Relaxed structures from a DFT study of these cases:
- tris(dimethylamino)silane adsorbed on a full inhibitor layer of (dimethylamino)trimethylsilane (bound by SiMe3(NMe2) → SiC5H14N* + ½ H2; 1.9 per nm²) on bare Ru(0001)
- the reaction SiH(NMe2)3 → Si(NMe2)3* + H* (SiH(NMe2)3 = tris(dimethylamino)silane) at a full inhibitor layer of (dimethylamino)trimethylsilane (bound by SiMe3(NMe2) → SiC5H14N* + ½ H2; 1.9 per nm²) on bare Ru(0001)
- the reaction [C5H14NSi]* + SiH(NMe2)3 → NMe2* + [C5H14NSi]SiH(NMe2)2* (SiH(NMe2)3 = tris(dimethylamino)silane) at a full inhibitor layer of (dimethylamino)trimethylsilane (bound by SiMe3(NMe2) → SiC5H14N* + ½ H2; 1.9 per nm²) on bare Ru(0001)
- tris(dimethylamino)silane adsorbed on a full inhibitor layer of (dimethylamino)trimethylsilane (bound by SiMe3(NMe2) → SiC5H14N* + ½ H2; 1.9 per nm²), less one molecule per cell, on bare Ru(0001)
- the reaction SiH(NMe2)3 → Si(NMe2)3* + H* (SiH(NMe2)3 = tris(dimethylamino)silane) at a full inhibitor layer of (dimethylamino)trimethylsilane (bound by SiMe3(NMe2) → SiC5H14N* + ½ H2; 1.9 per nm²), less one molecule per cell, on bare Ru(0001)

They can include metastable forms and reference structures, such as a clean host or a free molecule. Learned potentials proposed many of the starting structures, and made any amorphous part.

A slab (C16H47N5Ru100Si3), relaxed in r2SCAN+rVV10 with the first 50 atoms held:
171
Lattice="13.485 0 0 -6.7425 11.6784 0 0 0 25" pbc="T T F"
Ru 0 1.557 6
Ru 2.697 1.557 6
Ru 5.394 1.557 6
Ru 8.091 1.557 6
Ru 10.788 1.557 6
Ru -1.349 3.893 6
Ru 1.348 3.893 6
Ru 4.045 3.893 6
Ru 6.742 3.893 6
Ru 9.439 3.893 6
Ru -2.697 6.229 6
Ru 0 6.229 6
Ru 2.697 6.229 6
Ru 5.394 6.229 6
Ru 8.091 6.229 6
Ru -4.046 8.564 6
Ru -1.349 8.564 6
Ru 1.348 8.564 6
Ru 4.045 8.564 6
Ru 6.742 8.564 6
Ru -5.394 10.9 6
Ru -2.697 10.9 6
Ru 0 10.9 6
Ru 2.697 10.9 6
Ru 5.394 10.9 6
Ru 1.348 0.779 8.126
Ru 4.045 0.779 8.126
Ru 6.742 0.779 8.126
Ru 9.439 0.779 8.126
Ru 12.136 0.779 8.126
Ru 0 3.114 8.126
Ru 2.697 3.114 8.126
Ru 5.394 3.114 8.126
Ru 8.091 3.114 8.126
Ru 10.788 3.114 8.126
Ru -1.349 5.45 8.126
Ru 1.348 5.45 8.126
Ru 4.045 5.45 8.126
Ru 6.742 5.45 8.126
Ru 9.439 5.45 8.126
Ru -2.697 7.786 8.126
Ru 0 7.786 8.126
Ru 2.697 7.786 8.126
Ru 5.394 7.786 8.126
Ru 8.091 7.786 8.126
Ru -4.046 10.121 8.126
Ru -1.349 10.121 8.126
Ru 1.348 10.121 8.126
Ru 4.045 10.121 8.126
Ru 6.742 10.121 8.126
Ru 0.001 1.567 10.241
Ru 2.698 1.567 10.235
Ru 8.086 1.558 10.249
Ru 10.778 1.557 10.246
Ru -1.342 8.561 10.24
Ru 4.044 8.562 10.248
Ru -5.395 10.914 10.247
Ru -2.687 10.888 10.249
Ru 5.399 1.564 10.251
Ru -1.336 3.892 10.26
Ru 1.341 3.889 10.257
Ru 4.052 3.899 10.251
Ru 6.742 3.896 10.255
Ru 9.437 3.899 10.252
Ru -2.7 6.222 10.261
Ru 0.001 6.221 10.252
Ru 2.691 6.225 10.265
Ru 5.397 6.231 10.252
Ru 8.09 6.23 10.254
Ru -4.049 8.566 10.255
Ru 1.346 8.571 10.263
Ru 6.734 8.562 10.257
Ru 0.006 10.892 10.257
Ru 2.688 10.89 10.26
Ru 5.386 10.894 10.255
Ru 1.335 0.747 12.308
Ru 4.056 0.799 12.278
Ru 6.725 0.813 12.278
Ru 9.46 0.788 12.286
Ru 12.082 0.77 12.263
Ru 2.727 3.118 12.295
Ru 5.372 3.095 12.299
Ru 8.098 3.102 12.311
Ru 10.773 3.128 12.286
Ru -1.369 5.459 12.294
Ru 1.36 5.451 12.298
Ru 4.017 5.454 12.303
Ru 9.466 5.471 12.302
Ru -2.696 7.748 12.291
Ru -0.003 7.749 12.309
Ru 2.71 7.759 12.294
Ru 5.361 7.808 12.3
Ru 8.112 7.792 12.295
Ru -4.061 10.12 12.288
Ru -1.379 10.134 12.341
Ru 4.064 10.115 12.297
Ru 6.753 10.127 12.331
Ru 0.001 3.077 12.407
Ru 6.74 5.463 12.385
Ru 1.351 10.134 12.4
H 6.416 5.852 14.061
C -5.719 11.576 14.242
H 8.019 2.795 14.435
C -1.679 10.403 14.442
H 0.251 7.305 14.521
H 6.849 10.974 14.45
H -4.863 11.004 14.646
H 9.17 0.391 14.651
N -0.085 2.809 14.714
H 11.341 3.293 14.657
N 1.333 10.255 14.702
H -1.786 11.463 14.72
H 7.408 0.586 14.813
H 11.681 1.553 14.794
H 3.098 2.746 14.826
H -4.765 8.272 14.801
H -2.586 9.884 14.79
H 2.396 8.438 14.922
H 3.404 9.89 14.918
H 9.075 4.122 14.996
H 1.297 4.396 14.998
H -0.408 4.864 15.043
H 4.206 4.915 14.956
C 12.004 2.546 15.123
C 1.521 11.654 15.121
H 7.004 8.33 15.232
Si 0.986 1.44 15.3
C 8.338 3.393 15.332
C 0.307 4.092 15.343
H 3.509 6.507 15.258
C 2.451 9.473 15.265
C -0.219 7.796 15.393
Si -0.263 9.66 15.353
H 5.788 2.525 15.458
H -1.238 7.405 15.458
C 2.692 2.12 15.628
Si 6.803 5.633 15.58
C 7.996 8.073 15.614
H 3.383 1.279 15.745
C 4.058 5.68 15.729
H -3.385 6.291 15.7
H 8.826 2.673 16.004
N 7.21 4.016 15.967
N 8.049 6.691 16.045
H 8.382 0.05 16.212
H 11.889 2.62 16.213
C 6.19 3.049 16.341
N 5.325 6.114 16.277
H 0.341 7.449 16.268
H 0.303 4.015 16.441
H 8.233 8.749 16.447
H 2.436 9.495 16.366
H 3.419 5.242 16.51
C 9.361 6.298 16.517
H 2.703 2.697 16.558
H 4.741 8.068 16.838
H 12.845 0.412 16.926
H 5.368 3.543 16.858
C 0.314 0.939 16.989
H 6.623 2.3 17.015
H 9.325 5.309 16.971
C -0.344 10.195 17.161
H -3.779 7.009 17.278
C 5.193 7.162 17.269
H -0.509 11.269 17.272
H 1.036 0.251 17.438
H -1.201 9.689 17.617
H 0.196 1.78 17.678
H 6.168 7.422 17.678
H 0.538 9.921 17.746
H 4.551 6.829 18.094

A slab (C16H47N5Ru100Si3), relaxed in r2SCAN+rVV10 with the first 50 atoms held:
171
Lattice="13.485 0 0 -6.7425 11.6784 0 0 0 25" pbc="T T F"
Ru 0 1.557 6
Ru 2.697 1.557 6
Ru 5.394 1.557 6
Ru 8.091 1.557 6
Ru 10.788 1.557 6
Ru -1.349 3.893 6
Ru 1.348 3.893 6
Ru 4.045 3.893 6
Ru 6.742 3.893 6
Ru 9.439 3.893 6
Ru -2.697 6.229 6
Ru 0 6.229 6
Ru 2.697 6.229 6
Ru 5.394 6.229 6
Ru 8.091 6.229 6
Ru -4.046 8.564 6
Ru -1.349 8.564 6
Ru 1.348 8.564 6
Ru 4.045 8.564 6
Ru 6.742 8.564 6
Ru -5.394 10.9 6
Ru -2.697 10.9 6
Ru 0 10.9 6
Ru 2.697 10.9 6
Ru 5.394 10.9 6
Ru 1.348 0.779 8.126
Ru 4.045 0.779 8.126
Ru 6.742 0.779 8.126
Ru 9.439 0.779 8.126
Ru 12.136 0.779 8.126
Ru 0 3.114 8.126
Ru 2.697 3.114 8.126
Ru 5.394 3.114 8.126
Ru 8.091 3.114 8.126
Ru 10.788 3.114 8.126
Ru -1.349 5.45 8.126
Ru 1.348 5.45 8.126
Ru 4.045 5.45 8.126
Ru 6.742 5.45 8.126
Ru 9.439 5.45 8.126
Ru -2.697 7.786 8.126
Ru 0 7.786 8.126
Ru 2.697 7.786 8.126
Ru 5.394 7.786 8.126
Ru 8.091 7.786 8.126
Ru -4.046 10.121 8.126
Ru -1.349 10.121 8.126
Ru 1.348 10.121 8.126
Ru 4.045 10.121 8.126
Ru 6.742 10.121 8.126
Ru 0.002 1.566 10.246
Ru 5.394 1.557 10.247
Ru -1.341 3.891 10.249
Ru 4.048 3.899 10.245
Ru 6.748 3.897 10.243
Ru 9.44 3.901 10.242
Ru -2.698 6.222 10.246
Ru 0.001 6.225 10.25
Ru 5.398 6.228 10.249
Ru -1.348 8.56 10.233
Ru 4.037 8.565 10.24
Ru -5.394 10.916 10.244
Ru -2.686 10.887 10.248
Ru 2.691 1.565 10.25
Ru 8.086 1.557 10.25
Ru 10.784 1.557 10.257
Ru 1.346 3.89 10.255
Ru 2.69 6.227 10.256
Ru 8.094 6.226 10.277
Ru -4.055 8.553 10.258
Ru 1.346 8.574 10.261
Ru 6.743 8.559 10.26
Ru 0.004 10.885 10.257
Ru 2.69 10.891 10.25
Ru 5.388 10.905 10.254
Ru 1.345 0.751 12.33
Ru 4.048 0.783 12.272
Ru 6.748 0.809 12.271
Ru 9.461 0.797 12.289
Ru 12.108 0.764 12.275
Ru 2.728 3.131 12.304
Ru 5.39 3.088 12.273
Ru 8.114 3.093 12.288
Ru 10.765 3.12 12.286
Ru -1.325 5.449 12.308
Ru 1.342 5.475 12.288
Ru 4.01 5.464 12.288
Ru -2.672 7.802 12.298
Ru 0.001 7.776 12.299
Ru 2.707 7.754 12.287
Ru 5.348 7.812 12.281
Ru -4.052 10.115 12.27
Ru -1.365 10.146 12.347
Ru 4.08 10.12 12.286
Ru 6.724 10.125 12.282
Ru 0.003 3.11 12.393
Ru 6.672 5.406 12.384
Ru 8.067 7.834 12.389
Ru 1.379 10.139 12.4
Ru 9.412 5.442 12.47
H -2.704 6.142 13.378
C 1.325 0.348 14.428
C -1.43 10.745 14.408
H 3.115 3.458 14.53
Si 8.255 5.947 14.481
H 5.464 0.151 14.575
H 9.507 0.315 14.602
H 11.319 2.995 14.635
N 6.573 5.23 14.616
H 0.141 7.45 14.579
N 8.096 7.776 14.627
N -0.039 3.009 14.699
H 5.79 3.265 14.699
N 1.499 10.295 14.702
H -6.279 11.408 14.712
H 7.784 0.689 14.846
H 12.07 1.399 14.808
H 7.568 3.356 14.782
H -0.685 5.019 14.834
H 4.491 5.181 14.836
H 5.154 6.802 14.808
H -3.269 7.814 14.786
H 6.066 8.391 14.763
H -4.512 11.498 14.763
H 2.407 8.386 14.896
H 3.533 9.751 14.863
H -2.403 10.516 14.86
H 1.056 4.799 14.977
H -4.078 9.376 14.996
C -1.34 2.45 15.114
C 6.641 3.841 15.101
C 1.84 11.671 15.113
C 5.339 5.797 15.169
C -4.146 8.306 15.214
C 2.557 9.414 15.236
C 0.089 4.371 15.256
H -2.673 4.995 15.259
C 6.996 8.463 15.323
Si 1.263 1.927 15.362
C 2.871 2.866 15.428
H 7.237 9.526 15.393
Si -0.132 9.855 15.366
C -0.226 7.993 15.466
H 3.691 2.153 15.562
H -1.258 7.673 15.626
N 8.947 5.476 16.015
H 8.765 0.048 16.195
H 12.012 2.519 16.202
H 6.59 3.816 16.198
C 10.334 5.162 16.221
H 2.879 3.561 16.274
H 5.347 5.788 16.269
H 0.369 7.638 16.315
H 6.859 8.076 16.341
H -4.136 8.163 16.303
H 2.575 9.44 16.336
H -0.013 4.366 16.352
H -2.612 5.972 16.743
H 10.448 4.254 16.832
H 7.211 5.944 17.106
C 0.829 1.58 17.165
C -0.179 10.437 17.16
H -0.237 11.524 17.245
H -0.021 0.903 17.271
C 8.26 5.701 17.267
H 1.692 1.089 17.625
H -1.08 10.027 17.626
H 0.623 2.481 17.751
H 8.709 6.527 17.843
H 0.673 10.093 17.753
H 8.303 4.807 17.906

A slab (C16H47N5Ru100Si3), relaxed in r2SCAN+rVV10 with the first 50 atoms held:
171
Lattice="13.485 0 0 -6.7425 11.6784 0 0 0 25" pbc="T T F"
Ru 0 1.557 6
Ru 2.697 1.557 6
Ru 5.394 1.557 6
Ru 8.091 1.557 6
Ru 10.788 1.557 6
Ru -1.349 3.893 6
Ru 1.348 3.893 6
Ru 4.045 3.893 6
Ru 6.742 3.893 6
Ru 9.439 3.893 6
Ru -2.697 6.229 6
Ru 0 6.229 6
Ru 2.697 6.229 6
Ru 5.394 6.229 6
Ru 8.091 6.229 6
Ru -4.046 8.564 6
Ru -1.349 8.564 6
Ru 1.348 8.564 6
Ru 4.045 8.564 6
Ru 6.742 8.564 6
Ru -5.394 10.9 6
Ru -2.697 10.9 6
Ru 0 10.9 6
Ru 2.697 10.9 6
Ru 5.394 10.9 6
Ru 1.348 0.779 8.126
Ru 4.045 0.779 8.126
Ru 6.742 0.779 8.126
Ru 9.439 0.779 8.126
Ru 12.136 0.779 8.126
Ru 0 3.114 8.126
Ru 2.697 3.114 8.126
Ru 5.394 3.114 8.126
Ru 8.091 3.114 8.126
Ru 10.788 3.114 8.126
Ru -1.349 5.45 8.126
Ru 1.348 5.45 8.126
Ru 4.045 5.45 8.126
Ru 6.742 5.45 8.126
Ru 9.439 5.45 8.126
Ru -2.697 7.786 8.126
Ru 0 7.786 8.126
Ru 2.697 7.786 8.126
Ru 5.394 7.786 8.126
Ru 8.091 7.786 8.126
Ru -4.046 10.121 8.126
Ru -1.349 10.121 8.126
Ru 1.348 10.121 8.126
Ru 4.045 10.121 8.126
Ru 6.742 10.121 8.126
Ru 2.693 1.564 10.241
Ru 10.776 1.558 10.248
Ru 6.738 3.893 10.248
Ru -0.002 6.226 10.246
Ru -1.345 8.558 10.225
Ru -2.697 10.886 10.248
Ru 0.006 10.889 10.25
Ru 5.385 10.894 10.244
Ru 0.006 1.568 10.253
Ru 5.396 1.573 10.252
Ru 8.096 1.557 10.253
Ru -1.339 3.886 10.258
Ru 1.344 3.887 10.261
Ru 4.048 3.893 10.253
Ru 9.435 3.901 10.258
Ru -2.702 6.223 10.256
Ru 2.693 6.225 10.26
Ru 5.394 6.232 10.253
Ru 8.093 6.23 10.254
Ru -4.048 8.569 10.253
Ru 1.34 8.57 10.257
Ru 4.05 8.566 10.252
Ru 6.738 8.556 10.256
Ru -5.385 10.91 10.253
Ru 2.685 10.896 10.258
Ru 1.302 0.76 12.338
Ru 4.037 0.773 12.298
Ru 6.721 0.792 12.302
Ru 9.447 0.8 12.295
Ru 12.121 0.75 12.295
Ru 2.722 3.118 12.295
Ru 5.362 3.129 12.296
Ru 8.11 3.102 12.301
Ru 10.752 3.122 12.293
Ru 4.023 5.446 12.301
Ru -1.365 5.478 12.293
Ru 1.349 5.467 12.293
Ru 9.47 5.458 12.299
Ru -2.691 7.785 12.295
Ru -0.019 7.756 12.287
Ru 2.709 7.771 12.289
Ru 5.368 7.802 12.302
Ru 8.112 7.801 12.3
Ru -4.041 10.092 12.296
Ru 4.045 10.09 12.288
Ru 6.756 10.117 12.317
Ru -1.357 10.163 12.335
Ru 0.005 3.144 12.41
Ru 6.743 5.447 12.373
Ru 1.369 10.085 12.407
C 0.046 0.219 14.033
C -1.163 11.497 14.043
H 6.73 5.442 14.143
H 12.394 0.446 14.154
H 6.365 0.663 14.175
H 4.668 0.282 14.478
H 6.858 10.87 14.467
N -0.016 3.091 14.746
H -4.618 8.036 14.693
N 1.306 10.019 14.736
H -1.761 4.276 14.831
H 8.688 0.362 14.902
H 3.048 2.034 14.934
H 7.691 2.51 14.911
H 11.418 2.533 14.866
H 1.841 4.097 14.945
H 0.417 5.146 14.947
H 1.152 7.905 14.909
H -1.213 7.95 14.861
H 2.802 8.543 14.874
H 3.243 10.84 14.864
H 3.607 6.271 14.958
H 8.848 3.824 15.122
H 7.154 8.25 15.093
C -1.398 3.322 15.227
H 4.292 4.67 15.223
Si 0.619 1.474 15.288
C 0.814 4.186 15.297
C 1.788 8.72 15.254
Si -0.411 10.31 15.272
C 2.239 11.046 15.251
C 8.126 7.976 15.514
C -1.317 8.719 15.631
C 2.435 1.565 15.709
C 8.118 3.208 15.655
C 4.095 5.631 15.711
Si 6.82 5.602 15.703
H -2.384 8.957 15.688
H 2.795 0.538 15.83
H -3.361 6.166 15.78
N 8.089 6.657 16.105
H 4.812 8.274 16.145
N 5.321 6.215 16.214
H 5.566 2.553 16.307
H -1.436 3.354 16.325
N 7.096 4.023 16.276
H 8.404 8.736 16.26
H 2.272 11.038 16.349
H 8.657 2.614 16.408
H 0.797 4.178 16.398
H 1.824 8.723 16.355
H 3.383 5.458 16.531
C 9.386 6.225 16.595
H -1.008 8.309 16.598
H 2.584 2.09 16.658
H 12.191 0.871 16.808
H 6.907 0.476 16.882
C -0.221 1.045 16.918
C 5.133 7.5 16.858
C -0.322 11.18 16.939
C 6.093 3.249 16.979
H 9.304 5.252 17.076
H 0.224 0.119 17.296
H -3.724 6.944 17.333
H 6.06 7.825 17.329
H -1.342 11.344 17.303
H 5.36 3.91 17.439
H 4.364 7.418 17.635
H -0.076 1.81 17.686
H 0.199 10.58 17.692
H 6.563 2.655 17.772

A slab (C10H28N2Ru100Si2), relaxed in r2SCAN+rVV10 with the first 50 atoms held:
142
Lattice="13.485 0 0 -6.7425 11.6784 0 0 0 25" pbc="T T F"
Ru 0 1.557 6
Ru 2.697 1.557 6
Ru 5.394 1.557 6
Ru 8.091 1.557 6
Ru 10.788 1.557 6
Ru -1.349 3.893 6
Ru 1.348 3.893 6
Ru 4.045 3.893 6
Ru 6.742 3.893 6
Ru 9.439 3.893 6
Ru -2.697 6.229 6
Ru 0 6.229 6
Ru 2.697 6.229 6
Ru 5.394 6.229 6
Ru 8.091 6.229 6
Ru -4.046 8.564 6
Ru -1.349 8.564 6
Ru 1.348 8.564 6
Ru 4.045 8.564 6
Ru 6.742 8.564 6
Ru -5.394 10.9 6
Ru -2.697 10.9 6
Ru 0 10.9 6
Ru 2.697 10.9 6
Ru 5.394 10.9 6
Ru 1.348 0.779 8.126
Ru 4.045 0.779 8.126
Ru 6.742 0.779 8.126
Ru 9.439 0.779 8.126
Ru 12.136 0.779 8.126
Ru 0 3.114 8.126
Ru 2.697 3.114 8.126
Ru 5.394 3.114 8.126
Ru 8.091 3.114 8.126
Ru 10.788 3.114 8.126
Ru -1.349 5.45 8.126
Ru 1.348 5.45 8.126
Ru 4.045 5.45 8.126
Ru 6.742 5.45 8.126
Ru 9.439 5.45 8.126
Ru -2.697 7.786 8.126
Ru 0 7.786 8.126
Ru 2.697 7.786 8.126
Ru 5.394 7.786 8.126
Ru 8.091 7.786 8.126
Ru -4.046 10.121 8.126
Ru -1.349 10.121 8.126
Ru 1.348 10.121 8.126
Ru 4.045 10.121 8.126
Ru 6.742 10.121 8.126
Ru 2.695 1.564 10.241
Ru 5.395 1.568 10.247
Ru 8.095 1.559 10.246
Ru 6.741 3.893 10.246
Ru -0.002 6.227 10.249
Ru -1.346 8.559 10.225
Ru 4.046 8.566 10.248
Ru -2.698 10.889 10.249
Ru 0.008 10.888 10.249
Ru 5.385 10.892 10.245
Ru 0.006 1.569 10.253
Ru 10.776 1.561 10.252
Ru -1.341 3.888 10.259
Ru 1.348 3.887 10.263
Ru 4.045 3.894 10.256
Ru 9.437 3.897 10.261
Ru -2.699 6.226 10.252
Ru 2.696 6.228 10.258
Ru 5.393 6.231 10.251
Ru 8.092 6.23 10.251
Ru -4.05 8.565 10.251
Ru 1.341 8.571 10.26
Ru 6.741 8.558 10.259
Ru -5.385 10.909 10.257
Ru 2.688 10.895 10.257
Ru 12.127 0.749 12.294
Ru 1.298 0.761 12.337
Ru 4.041 0.766 12.302
Ru 6.72 0.799 12.3
Ru 9.442 0.803 12.295
Ru 2.724 3.12 12.295
Ru 8.098 3.125 12.303
Ru 10.749 3.125 12.298
Ru 5.382 3.154 12.301
Ru 4.046 5.449 12.306
Ru 6.742 5.442 12.305
Ru -1.363 5.48 12.29
Ru 1.356 5.471 12.295
Ru 9.44 5.457 12.304
Ru -2.705 7.786 12.297
Ru -0.02 7.763 12.29
Ru 2.711 7.767 12.295
Ru 5.387 7.778 12.307
Ru 8.098 7.781 12.305
Ru -4.045 10.08 12.302
Ru 4.044 10.093 12.287
Ru 6.759 10.11 12.318
Ru -1.354 10.164 12.33
Ru 0.011 3.146 12.406
Ru 1.375 10.096 12.413
C 0.048 0.236 14.039
C -1.181 11.51 14.025
H 12.394 0.452 14.157
H 6.335 0.687 14.171
H 4.645 0.28 14.466
H 6.87 10.891 14.477
N 0.005 3.122 14.724
N 1.325 10.112 14.729
H 11.424 2.613 14.835
H -1.715 4.349 14.812
H -1.036 7.919 14.822
H 3.201 11.068 14.847
H 8.564 0.501 14.869
H 3.048 2.03 14.935
H 1.885 4.094 14.947
H 0.481 5.171 14.891
H 1.326 7.995 14.929
H 2.925 8.752 14.956
C -1.374 3.384 15.201
C 2.184 11.211 15.227
Si 0.614 1.5 15.293
C 0.851 4.21 15.27
C 1.885 8.859 15.288
Si -0.409 10.326 15.255
C -1.226 8.683 15.582
H -2.31 8.835 15.595
C 2.429 1.564 15.706
H 2.771 0.529 15.817
H -1.417 3.412 16.297
H 2.215 11.221 16.324
H 0.807 4.23 16.369
H 1.87 8.876 16.387
H -0.924 8.297 16.561
H 2.594 2.078 16.657
H 12.166 0.949 16.803
H 6.694 0.555 16.854
C -0.244 1.101 16.917
C -0.4 11.202 16.918
H 0.18 0.17 17.305
H -1.428 11.23 17.292
H -0.087 1.87 17.678
H 0.2 10.68 17.668

A slab (C16H47N5Ru100Si3), relaxed in r2SCAN+rVV10 with the first 50 atoms held:
171
Lattice="13.485 0 0 -6.7425 11.6784 0 0 0 25" pbc="T T F"
Ru 0 1.557 6
Ru 2.697 1.557 6
Ru 5.394 1.557 6
Ru 8.091 1.557 6
Ru 10.788 1.557 6
Ru -1.349 3.893 6
Ru 1.348 3.893 6
Ru 4.045 3.893 6
Ru 6.742 3.893 6
Ru 9.439 3.893 6
Ru -2.697 6.229 6
Ru 0 6.229 6
Ru 2.697 6.229 6
Ru 5.394 6.229 6
Ru 8.091 6.229 6
Ru -4.046 8.564 6
Ru -1.349 8.564 6
Ru 1.348 8.564 6
Ru 4.045 8.564 6
Ru 6.742 8.564 6
Ru -5.394 10.9 6
Ru -2.697 10.9 6
Ru 0 10.9 6
Ru 2.697 10.9 6
Ru 5.394 10.9 6
Ru 1.348 0.779 8.126
Ru 4.045 0.779 8.126
Ru 6.742 0.779 8.126
Ru 9.439 0.779 8.126
Ru 12.136 0.779 8.126
Ru 0 3.114 8.126
Ru 2.697 3.114 8.126
Ru 5.394 3.114 8.126
Ru 8.091 3.114 8.126
Ru 10.788 3.114 8.126
Ru -1.349 5.45 8.126
Ru 1.348 5.45 8.126
Ru 4.045 5.45 8.126
Ru 6.742 5.45 8.126
Ru 9.439 5.45 8.126
Ru -2.697 7.786 8.126
Ru 0 7.786 8.126
Ru 2.697 7.786 8.126
Ru 5.394 7.786 8.126
Ru 8.091 7.786 8.126
Ru -4.046 10.121 8.126
Ru -1.349 10.121 8.126
Ru 1.348 10.121 8.126
Ru 4.045 10.121 8.126
Ru 6.742 10.121 8.126
Ru 0.005 1.564 10.247
Ru 2.694 1.562 10.242
Ru 8.084 1.558 10.249
Ru -1.343 3.894 10.248
Ru 4.045 3.899 10.245
Ru 9.437 3.902 10.245
Ru -2.696 6.221 10.242
Ru -0.003 6.221 10.25
Ru 5.391 6.22 10.249
Ru -4.045 8.556 10.247
Ru -1.349 8.567 10.245
Ru 4.039 8.568 10.245
Ru -5.394 10.915 10.25
Ru -2.685 10.893 10.245
Ru 5.394 1.557 10.253
Ru 10.782 1.555 10.256
Ru 1.345 3.887 10.256
Ru 6.75 3.901 10.253
Ru 2.692 6.227 10.256
Ru 8.092 6.22 10.264
Ru 1.347 8.571 10.257
Ru 6.739 8.564 10.259
Ru 0.004 10.889 10.258
Ru 2.69 10.891 10.253
Ru 5.39 10.9 10.252
Ru 1.337 0.741 12.328
Ru 4.054 0.791 12.276
Ru 6.73 0.818 12.28
Ru 9.456 0.792 12.284
Ru 12.101 0.77 12.271
Ru 2.728 3.121 12.304
Ru 5.395 3.09 12.283
Ru 8.096 3.097 12.3
Ru 10.772 3.112 12.282
Ru -1.336 5.445 12.303
Ru 1.347 5.466 12.29
Ru 3.997 5.455 12.286
Ru 2.703 7.75 12.284
Ru -2.695 7.786 12.307
Ru 0.006 7.765 12.3
Ru 5.365 7.805 12.291
Ru 8.094 7.814 12.284
Ru -4.054 10.095 12.28
Ru 4.081 10.13 12.291
Ru 6.748 10.101 12.298
Ru -0.006 3.105 12.392
Ru 6.682 5.469 12.393
Ru -1.362 10.129 12.358
Ru 1.375 10.13 12.39
Ru 9.383 5.441 12.481
H -2.725 6.116 13.386
C 1.166 0.243 14.399
H -0.147 7.247 14.523
C -1.473 10.381 14.493
H 9.315 0.417 14.554
H 8.95 2.776 14.637
H 11.312 3.289 14.649
H 2.986 3.364 14.561
N 6.539 5.584 14.609
H 5.902 7.616 14.564
N -0.076 3.022 14.687
Si 8.391 5.634 14.672
H -4.547 9.007 14.706
N 1.517 10.261 14.664
H -6.451 11.301 14.659
H 7.554 0.581 14.797
H 11.837 1.593 14.831
H 6.493 3.471 14.814
H 2.688 8.496 14.821
H 3.61 10.007 14.781
H -4.685 11.38 14.754
H -1.541 11.448 14.757
H 4.929 4.279 14.929
H 1.105 4.78 14.88
H -0.647 5.037 14.9
H -2.389 9.911 14.875
H 4.665 6.441 15.025
C -1.429 2.627 15.12
C 5.726 6.69 15.131
H -2.648 7.626 15.088
C 1.69 11.666 15.065
C 0.156 4.374 15.239
C 5.985 4.354 15.202
C 2.697 9.532 15.168
Si 1.137 1.829 15.342
H 7.344 8.543 15.296
H 3.6 1.971 15.446
C 2.784 2.699 15.419
Si -0.04 9.644 15.385
C 0.066 7.783 15.463
C 8.404 8.449 15.503
N 8.856 7.08 15.591
C 8.842 3.022 15.703
H 1.05 7.451 15.801
N 8.799 4.443 15.904
C -3.209 7.111 15.889
H -2.799 6.105 15.984
H 8.612 0.073 16.145
H 7.93 2.527 16.075
H 9.686 2.565 16.241
H -1.537 2.73 16.208
H 5.95 6.88 16.19
H -0.668 7.427 16.19
H 2.85 3.327 16.314
H 0.155 4.361 16.339
H 6.07 4.37 16.297
H 2.737 9.554 16.268
H -4.87 8.967 16.45
H -3.032 7.66 16.824
C 0.647 1.485 17.129
H -0.253 0.87 17.205
C -0.054 10.2 17.187
C 8.691 4.727 17.326
H -0.157 11.282 17.294
H 8.574 5.794 17.501
H 1.463 0.922 17.593
H 0.496 2.388 17.726
H -0.926 9.745 17.668
H 7.831 4.203 17.774
H 0.826 9.883 17.754
H 9.587 4.377 17.858
